Relaxed structures from a DFT study of Cu on Ga's site in GaN (P63mc)

They can include metastable forms and reference structures, such as a clean host or a free molecule. Learned potentials proposed many of the starting structures, and made any amorphous part.

A periodic cell (CuGa149N150, charge +1, net moment 3 μB), relaxed in HSE06:
300
Lattice="15.9242 0 0 -7.9621 13.7908 0 0 0 15.534" pbc="T T T"
Ga 6.372 1.841 0
Ga 9.551 1.841 0
Ga 3.201 1.859 0.013
Ga 12.722 1.859 0.013
Ga -1.619 4.601 0.013
Ga 1.618 4.601 0.013
Ga 4.787 4.602 0
Ga 7.961 4.598 -0.001
Ga 11.136 4.602 0
Ga -3.189 7.356 0
Ga -0.001 7.357 0.001
Ga 3.188 7.356 0
Ga 6.37 7.354 -0.001
Ga 9.553 7.354 -0.001
Ga -4.779 10.109 0
Ga -1.592 10.114 -0.001
Ga 1.591 10.114 -0.001
Ga 4.778 10.109 0
Ga 7.961 10.102 0
Ga -6.38 12.847 0.013
Ga 6.379 12.847 0.013
Ga -3.184 12.87 0.001
Ga -0.001 12.87 -0.001
Ga 3.182 12.87 0.001
N -0.001 1.838 1.95
N 3.189 1.841 1.954
N 6.37 1.839 1.95
N 9.553 1.839 1.95
N 12.734 1.841 1.954
N -1.598 4.599 1.954
N 1.597 4.599 1.954
N 4.777 4.597 1.952
N 7.961 4.597 1.951
N 11.146 4.597 1.952
N -3.186 7.355 1.95
N -0.001 7.354 1.952
N 3.185 7.355 1.95
N 6.369 7.355 1.951
N 9.554 7.355 1.951
N -4.778 10.112 1.95
N -1.593 10.113 1.951
N 1.592 10.113 1.951
N 4.777 10.112 1.95
N 7.961 10.112 1.952
N -6.371 12.866 1.954
N -3.186 12.871 1.952
N -0.001 12.871 1.951
N 3.185 12.871 1.952
N 6.369 12.866 1.954
Ga 1.616 0.905 2.583
Ga 4.785 0.916 2.592
Ga 7.961 0.918 2.589
Ga 11.138 0.916 2.592
Ga 14.307 0.905 2.583
Ga -0.001 3.705 2.583
Ga 3.191 3.681 2.597
Ga 6.371 3.678 2.59
Ga 9.552 3.678 2.59
Ga 12.732 3.681 2.597
Ga -1.595 6.444 2.592
Ga 1.594 6.444 2.592
Ga 4.778 6.437 2.59
Ga 7.961 6.435 2.589
Ga 11.145 6.437 2.59
Ga -3.185 9.194 2.589
Ga -0.001 9.196 2.589
Ga 3.183 9.194 2.589
Ga 6.369 9.191 2.59
Ga 9.554 9.191 2.59
Ga -4.771 11.946 2.592
Ga 4.77 11.946 2.592
Ga 7.961 11.944 2.597
Ga -1.591 11.951 2.589
Ga 1.59 11.951 2.589
N 1.589 0.921 4.531
N 4.776 0.919 4.541
N 7.961 0.919 4.54
N 11.147 0.919 4.541
N 14.334 0.921 4.531
N -0.001 3.674 4.531
N 3.185 3.678 4.543
N 6.369 3.677 4.541
N 9.554 3.677 4.541
N 12.738 3.678 4.543
N -1.593 6.435 4.541
N 1.591 6.435 4.541
N 4.776 6.435 4.541
N 7.961 6.435 4.541
N 11.147 6.435 4.541
N -3.185 9.194 4.54
N -0.001 9.193 4.541
N 3.184 9.194 4.54
N 6.369 9.194 4.541
N 9.554 9.194 4.541
N -4.778 11.952 4.541
N -1.593 11.952 4.541
N 1.592 11.952 4.541
N 4.777 11.952 4.541
N 7.961 11.951 4.543
Ga -0.001 1.838 5.177
Ga 3.187 1.84 5.177
Ga 6.371 1.839 5.179
Ga 9.552 1.839 5.179
Ga 12.736 1.84 5.177
Ga -1.596 4.599 5.177
Ga 1.594 4.599 5.177
Ga 4.78 4.598 5.18
Ga 7.961 4.597 5.178
Ga 11.143 4.598 5.18
Ga -3.187 7.356 5.179
Ga -0.001 7.357 5.179
Ga 3.185 7.356 5.179
Ga 6.37 7.354 5.178
Ga 9.553 7.354 5.178
Ga -4.778 10.111 5.179
Ga -1.593 10.113 5.178
Ga 1.592 10.113 5.178
Ga 4.776 10.111 5.179
Ga 7.961 10.109 5.18
Ga -6.37 12.868 5.177
Ga -3.184 12.87 5.179
Ga -0.001 12.871 5.178
Ga 3.183 12.87 5.179
Ga 6.369 12.868 5.177
N -0.001 1.838 7.127
N 3.183 1.838 7.128
N 6.369 1.838 7.131
N 9.554 1.838 7.131
N 12.74 1.838 7.128
N -1.592 4.596 7.128
N 1.591 4.596 7.128
N 4.776 4.597 7.131
N 7.961 4.597 7.13
N 11.146 4.597 7.131
N -3.185 7.355 7.131
N -0.001 7.355 7.131
N 3.184 7.355 7.131
N 6.369 7.355 7.13
N 9.554 7.355 7.13
N -4.778 10.113 7.131
N -1.593 10.113 7.13
N 1.592 10.113 7.13
N 4.777 10.113 7.131
N 7.961 10.113 7.131
N -6.37 12.872 7.128
N -3.186 12.871 7.131
N -0.001 12.871 7.13
N 3.184 12.871 7.131
N 6.369 12.872 7.128
Ga 1.593 0.918 7.763
Ga 4.778 0.919 7.765
Ga 7.961 0.919 7.766
Ga 11.145 0.919 7.765
Ga 14.33 0.918 7.763
Ga -0.001 3.679 7.763
Ga 3.185 3.678 7.764
Ga 6.37 3.677 7.766
Ga 9.553 3.677 7.766
Ga 12.738 3.678 7.764
Ga -1.593 6.437 7.765
Ga 1.592 6.437 7.765
Ga 4.777 6.436 7.766
Ga 7.961 6.435 7.766
Ga 11.146 6.436 7.766
Ga -3.185 9.194 7.766
Ga -0.001 9.194 7.766
Ga 3.184 9.194 7.766
Ga 6.369 9.193 7.766
Ga 9.554 9.193 7.766
Ga -4.777 11.951 7.765
Ga -1.592 11.951 7.766
Ga 1.591 11.951 7.766
Ga 4.775 11.951 7.765
Ga 7.961 11.951 7.764
N 1.593 0.919 9.718
N 4.776 0.919 9.72
N 7.961 0.919 9.72
N 11.147 0.919 9.72
N 14.33 0.919 9.718
N -0.001 3.678 9.718
N 3.184 3.677 9.719
N 6.369 3.677 9.719
N 9.554 3.677 9.719
N 12.739 3.677 9.719
N -1.593 6.435 9.72
N 1.592 6.435 9.72
N 4.776 6.435 9.719
N 7.961 6.435 9.719
N 11.146 6.435 9.719
N -3.185 9.194 9.72
N -0.001 9.193 9.719
N 3.184 9.194 9.72
N 6.369 9.194 9.719
N 9.554 9.194 9.719
N -4.779 11.952 9.72
N -1.593 11.952 9.719
N 1.592 11.952 9.719
N 4.777 11.952 9.72
N 7.961 11.952 9.719
Ga -0.001 1.839 10.336
Ga 3.186 1.839 10.349
Ga 12.737 1.839 10.349
Ga -1.595 4.598 10.349
Ga 1.593 4.598 10.349
Ga -6.37 12.869 10.349
Ga 6.369 12.869 10.349
Ga 6.37 1.839 10.353
Ga 9.553 1.839 10.353
Ga 4.779 4.598 10.352
Ga 7.961 4.597 10.353
Ga 11.144 4.598 10.352
Ga -3.186 7.355 10.353
Ga -0.001 7.356 10.353
Ga 3.185 7.355 10.353
Ga 6.37 7.354 10.353
Ga 9.553 7.354 10.353
Ga -4.778 10.112 10.353
Ga -1.593 10.113 10.353
Ga 1.592 10.113 10.353
Ga 4.777 10.112 10.353
Ga 7.961 10.111 10.352
Ga -3.184 12.87 10.353
Ga -0.001 12.871 10.353
Ga 3.183 12.87 10.353
N -0.001 1.839 12.298
N 3.182 1.839 12.311
N 6.368 1.838 12.308
N 9.555 1.838 12.308
N 12.741 1.839 12.311
N -1.592 4.594 12.311
N 1.591 4.594 12.311
N 4.776 4.597 12.307
N 7.961 4.597 12.307
N 11.146 4.597 12.307
N -3.185 7.354 12.308
N -0.001 7.354 12.308
N 3.183 7.354 12.308
N 6.369 7.355 12.307
N 9.554 7.355 12.307
N -4.778 10.114 12.308
N -1.593 10.113 12.308
N 1.592 10.113 12.308
N 4.777 10.114 12.308
N 7.961 10.113 12.307
N -6.372 12.873 12.311
N -3.186 12.872 12.308
N -0.001 12.871 12.308
N 3.185 12.872 12.308
N 6.371 12.873 12.311
Ga 1.587 0.922 12.917
Ga 4.778 0.918 12.939
Ga 7.961 0.918 12.94
Ga 11.145 0.918 12.939
Ga 14.336 0.922 12.917
Ga -0.001 3.672 12.917
Ga 3.189 3.68 12.94
Ga 6.37 3.678 12.941
Ga 9.552 3.678 12.941
Ga 12.734 3.68 12.94
Ga -1.592 6.437 12.939
Ga 1.591 6.437 12.939
Ga 4.778 6.436 12.941
Ga 7.961 6.435 12.942
Ga 11.145 6.436 12.941
Ga -3.185 9.194 12.94
Ga -0.001 9.195 12.941
Ga 3.183 9.194 12.94
Ga 6.369 9.192 12.941
Ga 9.554 9.192 12.941
Ga 7.961 11.947 12.94
Ga -4.776 11.951 12.939
Ga -1.592 11.951 12.941
Ga 1.591 11.951 12.941
Ga 4.775 11.951 12.939
N 1.602 0.913 14.894
N 4.769 0.919 14.896
N 7.961 0.918 14.895
N 11.154 0.919 14.896
N 14.321 0.913 14.894
N -0.001 3.689 14.894
N 3.189 3.68 14.897
N 6.37 3.677 14.896
N 9.553 3.677 14.896
N 12.734 3.68 14.897
N -1.589 6.429 14.896
N 1.588 6.429 14.896
N 4.776 6.436 14.896
N 7.961 6.435 14.896
N 11.147 6.436 14.896
N -3.185 9.194 14.895
N -0.001 9.192 14.896
N 3.183 9.194 14.895
N 6.368 9.193 14.896
N 9.555 9.193 14.896
N 7.961 11.947 14.897
N -4.782 11.958 14.896
N -1.595 11.953 14.896
N 1.593 11.953 14.896
N 4.78 11.958 14.896
Cu -0.001 1.839 15.53

A periodic cell (CuGa149N150, net moment 2 μB), relaxed in HSE06:
300
Lattice="15.9242 0 0 -7.9621 13.7908 0 0 0 15.534" pbc="T T T"
Ga 3.179 1.827 0
Ga 6.371 1.837 -0.001
Ga 9.558 1.841 -0.001
Ga 12.748 1.861 0.005
Ga -1.611 4.62 0.002
Ga 1.58 4.596 0.002
Ga 7.956 4.595 -0.001
Ga 11.138 4.602 0
Ga -3.192 7.362 0
Ga 3.184 7.357 -0.001
Ga 6.365 7.351 -0.001
Ga 9.549 7.353 -0.001
Ga -4.774 10.104 0
Ga 1.595 10.117 -0.001
Ga 4.781 10.116 -0.001
Ga 7.962 10.104 -0.001
Ga -6.357 12.844 0.001
Ga 0.004 12.872 -0.001
Ga 3.193 12.876 -0.001
Ga 6.393 12.869 0.005
N 0.004 1.843 1.946
N 3.189 1.837 1.952
N 6.371 1.838 1.952
N 9.555 1.84 1.952
N 12.738 1.845 1.953
N -1.603 4.608 1.955
N 1.592 4.602 1.953
N 4.774 4.595 1.952
N 7.958 4.596 1.952
N 11.142 4.599 1.953
N -3.189 7.358 1.954
N -0.002 7.358 1.952
N 3.184 7.357 1.952
N 6.367 7.353 1.952
N 9.551 7.353 1.953
N -4.778 10.109 1.954
N -1.592 10.113 1.952
N 1.594 10.115 1.952
N 4.778 10.114 1.952
N 7.961 10.109 1.953
N -6.366 12.858 1.954
N -3.183 12.869 1.952
N 0.002 12.872 1.952
N 3.188 12.874 1.952
N 6.374 12.869 1.953
Ga 1.599 0.908 2.567
Ga 4.78 0.917 2.587
Ga 7.963 0.919 2.588
Ga 11.147 0.921 2.588
Ga 14.329 0.919 2.569
Ga -0.007 3.69 2.568
Ga 3.181 3.675 2.586
Ga 6.366 3.676 2.588
Ga 9.551 3.678 2.589
Ga 12.735 3.683 2.59
Ga -1.596 6.443 2.59
Ga 1.591 6.44 2.587
Ga 4.774 6.434 2.588
Ga 7.959 6.434 2.588
Ga 11.144 6.437 2.589
Ga -3.185 9.194 2.59
Ga 0.001 9.196 2.587
Ga 3.185 9.195 2.588
Ga 6.369 9.192 2.588
Ga 9.554 9.191 2.589
Ga -4.773 11.946 2.59
Ga 7.965 11.947 2.59
Ga -1.59 11.952 2.587
Ga 1.595 11.954 2.588
Ga 4.779 11.952 2.587
N 1.59 0.919 4.528
N 4.777 0.918 4.54
N 7.962 0.92 4.541
N 11.148 0.92 4.541
N 14.334 0.921 4.528
N -0.002 3.677 4.529
N 3.183 3.677 4.539
N 6.367 3.677 4.541
N 9.553 3.678 4.542
N 12.737 3.679 4.542
N -1.593 6.438 4.543
N 1.591 6.437 4.541
N 4.775 6.435 4.541
N 7.96 6.435 4.542
N 11.145 6.436 4.542
N -3.184 9.194 4.543
N 0.001 9.195 4.541
N 3.185 9.194 4.541
N 6.369 9.193 4.542
N 9.554 9.193 4.542
N 7.962 11.95 4.542
N -4.776 11.951 4.542
N -1.591 11.952 4.541
N 1.594 11.953 4.541
N 4.778 11.953 4.54
Ga 0 1.84 5.169
Ga 3.183 1.838 5.171
Ga 6.369 1.838 5.177
Ga 9.555 1.839 5.177
Ga 12.741 1.84 5.173
Ga -1.593 4.598 5.173
Ga 1.59 4.597 5.171
Ga 4.775 4.596 5.177
Ga 7.96 4.596 5.177
Ga 11.144 4.598 5.178
Ga -3.186 7.356 5.178
Ga 0 7.357 5.177
Ga 3.184 7.355 5.177
Ga 6.368 7.354 5.177
Ga 9.552 7.354 5.177
Ga -4.778 10.112 5.178
Ga -1.592 10.114 5.177
Ga 1.593 10.114 5.177
Ga 4.777 10.114 5.177
Ga 7.961 10.111 5.177
Ga -6.37 12.871 5.172
Ga -3.184 12.871 5.177
Ga 0.001 12.872 5.177
Ga 3.186 12.872 5.177
Ga 6.371 12.873 5.172
N 0 1.839 7.124
N 3.183 1.838 7.126
N 6.369 1.838 7.13
N 9.555 1.839 7.131
N 12.741 1.839 7.127
N -1.593 4.597 7.127
N 1.59 4.596 7.126
N 4.775 4.596 7.13
N 7.96 4.596 7.131
N 11.146 4.597 7.131
N -3.186 7.355 7.131
N 0 7.356 7.13
N 3.184 7.355 7.131
N 6.368 7.354 7.131
N 9.553 7.354 7.13
N -4.778 10.112 7.13
N -1.592 10.113 7.13
N 1.593 10.114 7.13
N 4.777 10.114 7.13
N 7.961 10.113 7.13
N -6.37 12.872 7.126
N -3.184 12.871 7.13
N 0.001 12.871 7.13
N 3.186 12.872 7.13
N 6.37 12.873 7.127
Ga 1.592 0.919 7.763
Ga 4.776 0.919 7.765
Ga 7.962 0.919 7.766
Ga 11.148 0.92 7.765
Ga 14.333 0.921 7.764
Ga -0.001 3.677 7.764
Ga 3.182 3.676 7.764
Ga 6.368 3.677 7.766
Ga 9.553 3.677 7.766
Ga 12.739 3.678 7.763
Ga -1.593 6.436 7.764
Ga 1.591 6.435 7.765
Ga 4.775 6.435 7.766
Ga 7.96 6.435 7.766
Ga 11.146 6.436 7.766
Ga -3.185 9.194 7.766
Ga 0 9.194 7.766
Ga 3.185 9.194 7.766
Ga 6.369 9.193 7.766
Ga 9.554 9.193 7.766
Ga -4.777 11.952 7.764
Ga -1.592 11.952 7.766
Ga 1.593 11.953 7.766
Ga 4.778 11.953 7.765
Ga 7.962 11.952 7.763
N 1.592 0.918 9.717
N 4.776 0.919 9.719
N 7.962 0.92 9.72
N 11.149 0.921 9.72
N 14.334 0.921 9.719
N -0.002 3.678 9.717
N 3.181 3.676 9.719
N 6.367 3.677 9.719
N 9.553 3.677 9.719
N 12.738 3.678 9.717
N -1.593 6.436 9.717
N 1.591 6.434 9.719
N 4.775 6.434 9.72
N 7.96 6.435 9.719
N 11.145 6.436 9.718
N -3.185 9.194 9.718
N 0 9.194 9.719
N 3.185 9.194 9.72
N 6.368 9.193 9.719
N 9.554 9.193 9.718
N -4.777 11.951 9.717
N -1.592 11.952 9.719
N 1.594 11.953 9.72
N 4.779 11.953 9.72
N 7.962 11.951 9.717
Ga 0.004 1.841 10.355
Ga 3.183 1.837 10.357
Ga 6.369 1.838 10.355
Ga 9.555 1.839 10.355
Ga 12.742 1.84 10.354
Ga -1.594 4.598 10.354
Ga 1.589 4.596 10.357
Ga 4.774 4.595 10.355
Ga 7.96 4.596 10.355
Ga 11.145 4.597 10.354
Ga -3.186 7.355 10.354
Ga -0.001 7.355 10.355
Ga 3.183 7.355 10.355
Ga 6.367 7.354 10.355
Ga 9.553 7.354 10.354
Ga -4.778 10.112 10.353
Ga -1.593 10.113 10.355
Ga 1.593 10.114 10.355
Ga 4.777 10.114 10.355
Ga 7.961 10.112 10.354
Ga -6.369 12.869 10.353
Ga -3.185 12.871 10.355
Ga 0.001 12.871 10.355
Ga 3.187 12.872 10.355
Ga 6.372 12.873 10.354
N 0.008 1.843 12.31
N 3.182 1.835 12.311
N 6.369 1.837 12.308
N 9.557 1.839 12.309
N 12.745 1.841 12.311
N -1.598 4.601 12.305
N 1.587 4.596 12.312
N 4.772 4.594 12.309
N 7.958 4.595 12.308
N 11.143 4.598 12.307
N -3.188 7.356 12.306
N -0.002 7.356 12.308
N 3.183 7.356 12.309
N 6.366 7.353 12.308
N 9.551 7.353 12.307
N -4.778 10.11 12.305
N -1.592 10.113 12.308
N 1.593 10.115 12.308
N 4.778 10.116 12.309
N 7.961 10.11 12.307
N -6.369 12.864 12.304
N -3.184 12.869 12.308
N 0.002 12.871 12.308
N 3.189 12.874 12.309
N 6.375 12.876 12.311
Ga 4.776 0.917 12.945
Ga 7.963 0.919 12.943
Ga 11.152 0.922 12.944
Ga 14.346 0.928 12.938
Ga 3.178 3.674 12.946
Ga 6.366 3.676 12.944
Ga 9.552 3.678 12.943
Ga 12.737 3.683 12.944
Ga -1.596 6.439 12.945
Ga 1.59 6.436 12.946
Ga 4.773 6.433 12.944
Ga 7.959 6.434 12.943
Ga 11.145 6.437 12.943
Ga -3.185 9.194 12.943
Ga 0.001 9.195 12.944
Ga 3.185 9.195 12.943
Ga 6.369 9.192 12.943
Ga 9.554 9.192 12.943
Ga -4.776 11.947 12.945
Ga 7.965 11.948 12.944
Ga -1.591 11.952 12.944
Ga 1.595 11.954 12.944
Ga 4.782 11.955 12.944
Ga 1.593 0.907 12.956
Ga -0.01 3.682 12.956
N 1.625 0.856 14.901
N 4.782 0.916 14.898
N 7.967 0.92 14.897
N 11.158 0.925 14.899
N 14.326 0.918 14.898
N -0.041 3.732 14.904
N 3.172 3.67 14.899
N 6.364 3.676 14.897
N 9.549 3.678 14.897
N 12.729 3.69 14.897
N 1.591 6.44 14.898
N 4.772 6.432 14.897
N 7.957 6.433 14.897
N 11.142 6.438 14.897
N -1.604 6.457 14.896
N -3.183 9.195 14.896
N 0.003 9.198 14.897
N 3.188 9.197 14.897
N 6.368 9.19 14.897
N 9.554 9.189 14.897
N -4.764 11.931 14.896
N 7.968 11.939 14.896
N -1.586 11.952 14.897
N 1.6 11.956 14.898
N 4.788 11.96 14.899
Cu 0.055 1.868 15.495
Ga 4.768 4.592 15.532
Ga -0.004 7.359 15.532
Ga -1.591 10.114 15.532
Ga -3.183 12.866 15.531

A periodic cell (CuGa149N150, charge -1, net moment 1 μB), relaxed in HSE06:
300
Lattice="15.9242 0 0 -7.9621 13.7908 0 0 0 15.534" pbc="T T T"
Cu 0 1.839 0.025
Ga 6.372 1.839 0
Ga 9.551 1.839 0
Ga 7.961 4.597 -0.001
Ga -3.187 7.357 0
Ga 3.186 7.357 0
Ga 6.37 7.354 -0.001
Ga 9.553 7.355 -0.001
Ga -4.777 10.11 0
Ga 4.776 10.11 0
N 0 1.839 1.98
N 3.191 1.84 1.953
N 6.372 1.839 1.955
N 9.551 1.839 1.955
N 12.732 1.84 1.953
N -1.597 4.602 1.953
N 1.596 4.602 1.953
N 4.779 4.598 1.954
N 7.961 4.597 1.954
N 11.144 4.598 1.953
N -3.188 7.357 1.955
N -0.001 7.356 1.952
N 3.186 7.357 1.955
N 6.37 7.354 1.954
N 9.553 7.354 1.954
N -4.777 10.11 1.955
N -1.593 10.113 1.953
N 1.592 10.113 1.953
N 4.776 10.11 1.955
N 7.962 10.111 1.953
N -6.368 12.865 1.953
N -3.184 12.87 1.952
N -0.001 12.871 1.953
N 3.183 12.871 1.952
N 6.367 12.865 1.953
Ga 1.585 0.923 2.567
Ga 4.775 0.92 2.584
Ga 7.962 0.92 2.588
Ga 11.149 0.921 2.584
Ga 14.339 0.923 2.567
Ga 0 3.669 2.567
Ga 3.181 3.675 2.582
Ga 6.368 3.677 2.587
Ga 9.555 3.677 2.587
Ga 12.742 3.675 2.582
Ga -1.593 6.433 2.584
Ga 1.592 6.433 2.584
Ga 4.776 6.435 2.587
Ga 7.961 6.435 2.588
Ga 11.147 6.435 2.587
Ga -3.186 9.193 2.588
Ga -0.001 9.192 2.586
Ga 3.185 9.193 2.588
Ga 6.37 9.194 2.587
Ga 9.553 9.194 2.587
Ga -4.78 11.953 2.584
Ga -1.594 11.952 2.586
Ga 1.593 11.953 2.586
Ga 4.779 11.953 2.584
Ga 7.962 11.956 2.582
N 1.595 0.917 4.537
N 4.779 0.918 4.541
N 7.962 0.919 4.543
N 11.144 0.919 4.541
N 14.328 0.917 4.537
N -0.001 3.681 4.537
N 3.185 3.678 4.54
N 6.37 3.678 4.542
N 9.553 3.678 4.542
N 12.738 3.678 4.54
N -1.593 6.438 4.541
N 1.592 6.438 4.541
N 4.777 6.436 4.542
N 7.962 6.435 4.543
N 11.146 6.436 4.542
N -3.185 9.194 4.543
N -0.001 9.194 4.541
N 3.184 9.194 4.543
N 6.369 9.193 4.542
N 9.554 9.193 4.542
N -4.776 11.95 4.541
N -1.592 11.951 4.541
N 1.591 11.951 4.541
N 4.775 11.95 4.541
N 7.962 11.951 4.54
Ga 0 1.839 5.161
Ga 3.182 1.837 5.171
Ga 6.368 1.838 5.176
Ga 9.555 1.838 5.176
Ga 12.741 1.837 5.171
Ga -1.591 4.595 5.171
Ga 1.589 4.595 5.171
Ga 4.775 4.596 5.175
Ga 7.962 4.596 5.177
Ga 11.148 4.596 5.175
Ga -3.185 7.354 5.176
Ga -0.001 7.354 5.175
Ga 3.183 7.354 5.176
Ga 6.369 7.355 5.177
Ga 9.554 7.355 5.177
Ga -4.778 10.114 5.176
Ga -1.593 10.113 5.177
Ga 1.592 10.113 5.177
Ga 4.777 10.114 5.176
Ga 7.962 10.115 5.175
Ga -6.37 12.874 5.171
Ga -3.186 12.871 5.175
Ga -0.001 12.871 5.177
Ga 3.185 12.871 5.175
Ga 6.369 12.874 5.171
N -0.001 1.839 7.122
N 3.185 1.838 7.127
N 6.369 1.839 7.13
N 9.554 1.839 7.13
N 12.738 1.838 7.127
N -1.593 4.597 7.127
N 1.592 4.597 7.127
N 4.777 4.597 7.129
N 7.961 4.597 7.131
N 11.146 4.597 7.129
N -3.186 7.355 7.13
N -0.001 7.356 7.129
N 3.184 7.355 7.13
N 6.369 7.355 7.131
N 9.554 7.355 7.131
N -4.778 10.113 7.13
N -1.593 10.113 7.131
N 1.592 10.113 7.131
N 4.777 10.113 7.13
N 7.962 10.112 7.129
N -6.37 12.871 7.127
N -3.185 12.871 7.129
N -0.001 12.871 7.131
N 3.184 12.871 7.129
N 6.369 12.871 7.127
Ga 1.589 0.921 7.763
Ga 4.775 0.92 7.765
Ga 7.962 0.919 7.766
Ga 11.148 0.92 7.765
Ga 14.334 0.921 7.763
Ga -0.001 3.674 7.763
Ga 3.183 3.677 7.764
Ga 6.368 3.677 7.766
Ga 9.555 3.677 7.766
Ga 12.74 3.677 7.764
Ga -1.592 6.434 7.765
Ga 1.591 6.434 7.765
Ga 4.776 6.435 7.766
Ga 7.962 6.435 7.767
Ga 11.147 6.435 7.766
Ga -3.186 9.193 7.766
Ga -0.001 9.193 7.767
Ga 3.185 9.193 7.766
Ga 6.369 9.194 7.766
Ga 9.554 9.194 7.766
Ga -4.779 11.953 7.765
Ga -1.594 11.952 7.767
Ga 1.593 11.952 7.767
Ga 4.778 11.953 7.765
Ga 7.962 11.953 7.764
N 1.59 0.92 9.715
N 4.777 0.919 9.717
N 7.961 0.919 9.719
N 11.146 0.919 9.717
N 14.333 0.92 9.715
N -0.001 3.676 9.715
N 3.185 3.678 9.715
N 6.369 3.677 9.719
N 9.554 3.677 9.719
N 12.738 3.678 9.715
N -1.593 6.436 9.717
N 1.592 6.436 9.717
N 4.777 6.435 9.719
N 7.961 6.435 9.72
N 11.146 6.435 9.719
N -3.185 9.194 9.719
N -0.001 9.193 9.72
N 3.184 9.194 9.719
N 6.369 9.194 9.719
N 9.554 9.194 9.719
N -4.778 11.952 9.717
N -1.593 11.952 9.72
N 1.592 11.952 9.72
N 4.776 11.952 9.717
N 7.962 11.951 9.715
Ga -0.001 1.839 10.369
Ga 3.181 1.838 10.357
Ga 6.368 1.838 10.357
Ga 9.555 1.838 10.356
Ga 12.741 1.838 10.357
Ga -1.592 4.594 10.357
Ga 1.59 4.594 10.357
Ga 4.774 4.595 10.357
Ga 7.961 4.596 10.357
Ga 11.149 4.595 10.356
Ga -3.184 7.354 10.356
Ga -0.001 7.353 10.358
Ga 3.183 7.354 10.357
Ga 6.368 7.355 10.357
Ga 9.555 7.355 10.356
Ga -4.778 10.115 10.356
Ga -1.593 10.113 10.357
Ga 1.592 10.113 10.357
Ga 4.777 10.115 10.356
Ga 7.961 10.116 10.357
Ga -6.372 12.874 10.357
Ga -3.187 12.872 10.358
Ga -0.001 12.871 10.357
Ga 3.186 12.872 10.358
Ga 6.37 12.874 10.357
N -0.001 1.839 12.315
N 3.187 1.841 12.302
N 6.37 1.839 12.307
N 9.553 1.839 12.307
N 12.736 1.841 12.301
N -1.596 4.598 12.302
N 1.595 4.598 12.302
N 4.778 4.597 12.308
N 7.961 4.597 12.308
N 11.145 4.598 12.308
N -3.186 7.355 12.307
N -0.001 7.354 12.309
N 3.185 7.355 12.307
N 6.369 7.355 12.308
N 9.554 7.355 12.308
N -4.778 10.112 12.307
N -1.593 10.113 12.309
N 1.592 10.113 12.309
N 4.777 10.112 12.307
N 7.961 10.111 12.308
N -6.371 12.867 12.302
N -3.186 12.871 12.309
N -0.001 12.871 12.309
N 3.185 12.872 12.309
N 6.369 12.867 12.302
Ga 4.773 0.922 12.95
Ga 7.962 0.92 12.946
Ga 11.15 0.922 12.95
Ga 3.181 3.675 12.947
Ga 6.368 3.677 12.946
Ga 9.555 3.677 12.946
Ga 12.742 3.675 12.947
Ga -1.594 6.431 12.95
Ga 1.592 6.431 12.95
Ga 4.776 6.435 12.946
Ga 7.961 6.435 12.945
Ga 11.147 6.435 12.946
Ga -3.186 9.193 12.946
Ga -0.001 9.192 12.947
Ga 3.185 9.193 12.946
Ga 6.369 9.195 12.946
Ga 9.554 9.195 12.946
Ga -4.782 11.954 12.95
Ga -1.595 11.953 12.947
Ga 1.594 11.953 12.947
Ga 4.781 11.954 12.95
Ga 7.961 11.956 12.947
Ga 1.593 0.918 12.973
Ga 14.33 0.918 12.973
Ga -0.001 3.679 12.973
N 1.67 0.874 14.886
N 4.797 0.92 14.899
N 7.962 0.92 14.898
N 11.126 0.92 14.899
N 14.253 0.874 14.885
N 3.189 3.68 14.897
N 6.371 3.679 14.898
N 9.551 3.679 14.898
N 12.733 3.68 14.897
N -0.001 3.767 14.886
N 4.78 6.436 14.898
N 7.961 6.435 14.898
N 11.143 6.437 14.898
N -1.604 6.453 14.899
N 1.603 6.453 14.899
N -3.186 9.193 14.898
N -0.001 9.196 14.899
N 3.185 9.193 14.898
N 6.37 9.19 14.898
N 9.553 9.19 14.898
N -4.768 11.933 14.899
N 4.768 11.933 14.899
N 7.962 11.946 14.897
N -1.591 11.951 14.899
N 1.59 11.951 14.899
Ga 3.177 1.83 15.526
Ga 12.746 1.831 15.526
Ga -1.583 4.595 15.526
Ga 1.581 4.594 15.526
Ga 4.773 4.594 15.532
Ga 11.15 4.595 15.532
Ga -0.001 7.35 15.529
Ga -1.594 10.113 15.532
Ga 1.593 10.113 15.532
Ga 7.961 10.117 15.532
Ga -6.367 12.881 15.526
Ga -3.189 12.873 15.529
Ga 0 12.872 15.532
Ga 3.188 12.873 15.528
Ga 6.366 12.882 15.526
